Relaxed structures from a DFT study of Al(C2H5)F adsorbed on Al/Ir-terminated IrAl(110)

They can include metastable forms and reference structures, such as a clean host or a free molecule. Learned potentials proposed many of the starting structures, and made any amorphous part.

A slab (Al33C2FH5Ir32), relaxed in rev-vdW-DF2 with the first 32 atoms held:
73
Lattice="10.4141 0 0 -3.4714 9.8185 0 0 0 25" pbc="T T F"
Ir 0.868 1.227 6
Al 3.471 1.227 6
Ir 6.075 1.227 6
Al 8.678 1.227 6
Al 0 3.682 6
Ir 2.603 3.682 6
Al 5.207 3.682 6
Ir 7.81 3.682 6
Ir -0.868 6.136 6
Al 1.736 6.136 6
Ir 4.339 6.136 6
Al 6.943 6.136 6
Al -1.736 8.591 6
Ir 0.868 8.591 6
Al 3.471 8.591 6
Ir 6.075 8.591 6
Al 0 0 8.126
Ir 2.603 0 8.126
Al 5.207 0 8.126
Ir 7.81 0 8.126
Ir -0.868 2.455 8.126
Al 1.736 2.455 8.126
Ir 4.339 2.455 8.126
Al 6.943 2.455 8.126
Al -1.736 4.909 8.126
Ir 0.868 4.909 8.126
Al 3.471 4.909 8.126
Ir 6.075 4.909 8.126
Ir -2.603 7.364 8.126
Al 0 7.364 8.126
Ir 2.603 7.364 8.126
Al 5.207 7.364 8.126
Ir 0.873 1.224 10.194
Ir 6.066 1.238 10.212
Ir 2.61 3.675 10.197
Ir 7.798 3.686 10.212
Ir -0.871 6.14 10.199
Ir 4.348 6.132 10.197
Ir 0.864 8.594 10.199
Ir 6.079 8.588 10.193
Al 3.47 1.222 10.267
Al 8.674 1.23 10.28
Al -0.002 3.684 10.256
Al 5.214 3.677 10.315
Al 1.732 6.139 10.272
Al 6.947 6.14 10.267
Al -1.736 8.592 10.279
Al 3.468 8.592 10.256
Ir 2.61 0.013 12.278
Ir -0.835 2.469 12.262
Ir 4.335 2.462 12.346
Ir 0.845 4.903 12.267
Ir 6.067 4.911 12.346
Ir 2.602 7.388 12.267
Ir 7.801 7.354 12.278
Ir 4.337 9.783 12.262
Al 3.429 4.939 12.434
Al 5.212 0.028 12.539
Al 10.41 0.003 12.494
Al 1.759 2.468 12.55
Al 8.654 4.896 12.539
Al 5.202 7.338 12.549
Al 0 7.364 12.507
Al 7.044 2.383 12.736
Al 5.293 3.622 14.415
F 6.779 2.571 14.614
H 2.484 4.529 15.618
H 3.506 5.974 15.613
C 3.323 5.021 16.137
C 4.576 4.135 16.169
H 4.375 3.2 16.722
H 5.393 4.639 16.716
H 2.972 5.273 17.15

A slab (Al33C2FH5Ir32), relaxed in rev-vdW-DF2 with the first 32 atoms held:
73
Lattice="10.4141 0 0 -3.4714 9.8185 0 0 0 25" pbc="T T F"
Ir 0.868 1.227 6
Al 3.471 1.227 6
Ir 6.075 1.227 6
Al 8.678 1.227 6
Al 0 3.682 6
Ir 2.603 3.682 6
Al 5.207 3.682 6
Ir 7.81 3.682 6
Ir -0.868 6.136 6
Al 1.736 6.136 6
Ir 4.339 6.136 6
Al 6.943 6.136 6
Al -1.736 8.591 6
Ir 0.868 8.591 6
Al 3.471 8.591 6
Ir 6.075 8.591 6
Al 0 0 8.126
Ir 2.603 0 8.126
Al 5.207 0 8.126
Ir 7.81 0 8.126
Ir -0.868 2.455 8.126
Al 1.736 2.455 8.126
Ir 4.339 2.455 8.126
Al 6.943 2.455 8.126
Al -1.736 4.909 8.126
Ir 0.868 4.909 8.126
Al 3.471 4.909 8.126
Ir 6.075 4.909 8.126
Ir -2.603 7.364 8.126
Al 0 7.364 8.126
Ir 2.603 7.364 8.126
Al 5.207 7.364 8.126
Ir 0.863 1.23 10.199
Ir 6.078 1.224 10.194
Ir 2.595 3.692 10.212
Ir 7.815 3.679 10.194
Ir -0.861 6.129 10.197
Ir 4.327 6.14 10.211
Ir 0.876 8.587 10.197
Ir 6.071 8.595 10.199
Al 3.468 1.228 10.258
Al 8.677 1.228 10.28
Al -0.002 3.676 10.265
Al 5.202 3.685 10.28
Al 1.743 6.131 10.314
Al 6.941 6.14 10.258
Al -1.739 8.594 10.272
Al 3.476 8.595 10.263
Ir 2.599 0.022 12.269
Ir 4.336 2.422 12.263
Ir -0.861 2.47 12.277
Ir 0.863 4.916 12.345
Ir 6.106 4.923 12.263
Ir 2.598 7.369 12.338
Ir 7.789 7.361 12.268
Ir 4.326 9.806 12.277
Al -0.043 7.395 12.438
Al 10.411 0.001 12.508
Al 1.741 2.482 12.538
Al 6.939 2.456 12.493
Al 5.185 7.35 12.539
Al -1.713 4.927 12.552
Al 1.726 9.793 12.552
Al 3.57 4.841 12.738
Al 1.804 6.081 14.406
F 3.299 5.04 14.614
H 0.144 7.144 16.005
C 1.149 6.71 16.146
H 2.222 8.628 16.168
H 1.014 5.832 16.801
C 2.091 7.735 16.8
H 3.093 7.314 16.976
H 1.705 8.078 17.773

A slab (Al33C2FH5Ir32), relaxed in rev-vdW-DF2 with the first 32 atoms held:
73
Lattice="10.4141 0 0 -3.4714 9.8185 0 0 0 25" pbc="T T F"
Ir 0.868 1.227 6
Al 3.471 1.227 6
Ir 6.075 1.227 6
Al 8.678 1.227 6
Al 0 3.682 6
Ir 2.603 3.682 6
Al 5.207 3.682 6
Ir 7.81 3.682 6
Ir -0.868 6.136 6
Al 1.736 6.136 6
Ir 4.339 6.136 6
Al 6.943 6.136 6
Al -1.736 8.591 6
Ir 0.868 8.591 6
Al 3.471 8.591 6
Ir 6.075 8.591 6
Al 0 0 8.126
Ir 2.603 0 8.126
Al 5.207 0 8.126
Ir 7.81 0 8.126
Ir -0.868 2.455 8.126
Al 1.736 2.455 8.126
Ir 4.339 2.455 8.126
Al 6.943 2.455 8.126
Al -1.736 4.909 8.126
Ir 0.868 4.909 8.126
Al 3.471 4.909 8.126
Ir 6.075 4.909 8.126
Ir -2.603 7.364 8.126
Al 0 7.364 8.126
Ir 2.603 7.364 8.126
Al 5.207 7.364 8.126
Ir 0.859 1.238 10.212
Ir 6.08 1.224 10.194
Ir 2.591 3.686 10.212
Ir 7.817 3.675 10.197
Ir -0.859 6.132 10.197
Ir 4.336 6.14 10.199
Ir 0.872 8.588 10.194
Ir 6.071 8.594 10.199
Al 3.467 1.231 10.28
Al 8.677 1.222 10.267
Al 0.007 3.677 10.315
Al 5.205 3.684 10.256
Al 1.74 6.14 10.267
Al 6.939 6.139 10.272
Al -1.739 8.592 10.256
Al 3.471 8.592 10.279
Ir 7.817 0.013 12.278
Ir 4.371 2.469 12.262
Ir 9.542 2.462 12.346
Ir 0.86 4.911 12.346
Ir 6.052 4.903 12.267
Ir -2.606 7.388 12.267
Ir 2.593 7.354 12.278
Ir -0.87 9.783 12.262
Al 8.636 4.939 12.434
Al 0.005 0.028 12.539
Al 5.203 0.003 12.494
Al 6.966 2.468 12.55
Al 3.447 4.896 12.539
Al -0.005 7.338 12.549
Al 5.207 7.364 12.507
Al 1.837 2.383 12.736
Al 0.087 3.623 14.415
F 1.57 2.571 14.615
H 7.705 4.586 15.606
H -1.655 6.007 15.62
C 8.551 5.054 16.134
C -0.631 4.14 16.168
H -0.858 3.205 16.712
H 0.193 4.62 16.725
H 8.199 5.306 17.148

A slab (Al33C2FH5Ir32), relaxed in rev-vdW-DF2 with the first 32 atoms held:
73
Lattice="10.4141 0 0 -3.4714 9.8185 0 0 0 25" pbc="T T F"
Ir 0.868 1.227 6
Al 3.471 1.227 6
Ir 6.075 1.227 6
Al 8.678 1.227 6
Al 0 3.682 6
Ir 2.603 3.682 6
Al 5.207 3.682 6
Ir 7.81 3.682 6
Ir -0.868 6.136 6
Al 1.736 6.136 6
Ir 4.339 6.136 6
Al 6.943 6.136 6
Al -1.736 8.591 6
Ir 0.868 8.591 6
Al 3.471 8.591 6
Ir 6.075 8.591 6
Al 0 0 8.126
Ir 2.603 0 8.126
Al 5.207 0 8.126
Ir 7.81 0 8.126
Ir -0.868 2.455 8.126
Al 1.736 2.455 8.126
Ir 4.339 2.455 8.126
Al 6.943 2.455 8.126
Al -1.736 4.909 8.126
Ir 0.868 4.909 8.126
Al 3.471 4.909 8.126
Ir 6.075 4.909 8.126
Ir -2.603 7.364 8.126
Al 0 7.364 8.126
Ir 2.603 7.364 8.126
Al 5.207 7.364 8.126
Ir 0.876 1.223 10.197
Ir 6.071 1.231 10.199
Ir 2.607 3.679 10.194
Ir 7.806 3.684 10.199
Ir -0.877 6.147 10.212
Ir 4.344 6.134 10.194
Ir 0.856 8.595 10.211
Ir 6.082 8.584 10.197
Al 3.476 1.232 10.263
Al 8.675 1.23 10.272
Al -0.004 3.683 10.258
Al 5.206 3.682 10.28
Al 1.731 6.14 10.28
Al 6.94 6.131 10.265
Al -1.728 8.585 10.314
Al 3.47 8.594 10.258
Ir 2.598 0.004 12.338
Ir 4.326 2.442 12.277
Ir -0.873 2.477 12.269
Ir 0.865 4.876 12.263
Ir 6.081 4.924 12.277
Ir 2.635 7.377 12.263
Ir 7.806 7.37 12.345
Ir 4.317 9.816 12.268
Al 10.371 0.031 12.438
Al 6.939 2.456 12.508
Al -1.73 4.937 12.538
Al 3.468 4.91 12.493
Al 1.713 9.805 12.539
Al 1.726 2.429 12.552
Al 5.23 7.381 12.552
Al 0.099 7.295 12.738
Al -1.667 8.534 14.406
F -0.172 7.494 14.614
H -3.331 9.595 16.002
C -2.324 9.167 16.144
H 2.211 1.271 16.159
C 2.084 0.38 16.795
H -2.454 8.29 16.802
H -0.383 9.783 16.972
H 1.697 0.725 17.767

A slab (Al33C2FH5Ir32), relaxed in rev-vdW-DF2 with the first 32 atoms held:
73
Lattice="10.4141 0 0 -3.4714 9.8185 0 0 0 25" pbc="T T F"
Ir 0.868 1.227 6
Al 3.471 1.227 6
Ir 6.075 1.227 6
Al 8.678 1.227 6
Al 0 3.682 6
Ir 2.603 3.682 6
Al 5.207 3.682 6
Ir 7.81 3.682 6
Ir -0.868 6.136 6
Al 1.736 6.136 6
Ir 4.339 6.136 6
Al 6.943 6.136 6
Al -1.736 8.591 6
Ir 0.868 8.591 6
Al 3.471 8.591 6
Ir 6.075 8.591 6
Al 0 0 8.126
Ir 2.603 0 8.126
Al 5.207 0 8.126
Ir 7.81 0 8.126
Ir -0.868 2.455 8.126
Al 1.736 2.455 8.126
Ir 4.339 2.455 8.126
Al 6.943 2.455 8.126
Al -1.736 4.909 8.126
Ir 0.868 4.909 8.126
Al 3.471 4.909 8.126
Ir 6.075 4.909 8.126
Ir -2.603 7.364 8.126
Al 0 7.364 8.126
Ir 2.603 7.364 8.126
Al 5.207 7.364 8.126
Ir 0.867 1.231 10.197
Ir 6.08 1.223 10.196
Ir 2.558 3.71 10.239
Ir 7.819 3.674 10.189
Ir -0.834 6.109 10.226
Ir 4.323 6.153 10.21
Ir 0.892 8.576 10.205
Ir 6.078 8.589 10.198
Al 3.473 1.223 10.261
Al 8.679 1.219 10.261
Al 0 3.671 10.309
Al 5.21 3.677 10.272
Al 1.73 6.127 10.326
Al 6.94 6.136 10.259
Al -1.736 8.593 10.274
Al 3.487 8.608 10.269
Ir 2.613 0.017 12.271
Ir 7.832 0.002 12.28
Ir 4.352 2.411 12.27
Ir 9.527 2.404 12.282
Ir 6.106 4.909 12.268
Ir 7.815 7.337 12.27
Al 3.561 4.848 12.404
Al 8.67 4.877 12.424
Al -0.025 7.425 12.416
Ir 2.604 7.364 12.359
Al 1.742 2.418 12.512
Al 6.931 2.446 12.536
Ir 0.899 4.859 12.547
Al 5.213 7.355 12.546
Al -3.448 9.784 12.534
Al 1.75 9.802 12.55
Al 2.056 6.208 14.357
H -0.996 5.143 14.602
C 0.1 5.005 14.667
H -0.078 2.898 15.108
H 0.294 5.937 15.275
C 0.389 3.791 15.553
H 1.464 3.591 15.659
F 2.619 6.043 15.916
H -0.028 3.939 16.562
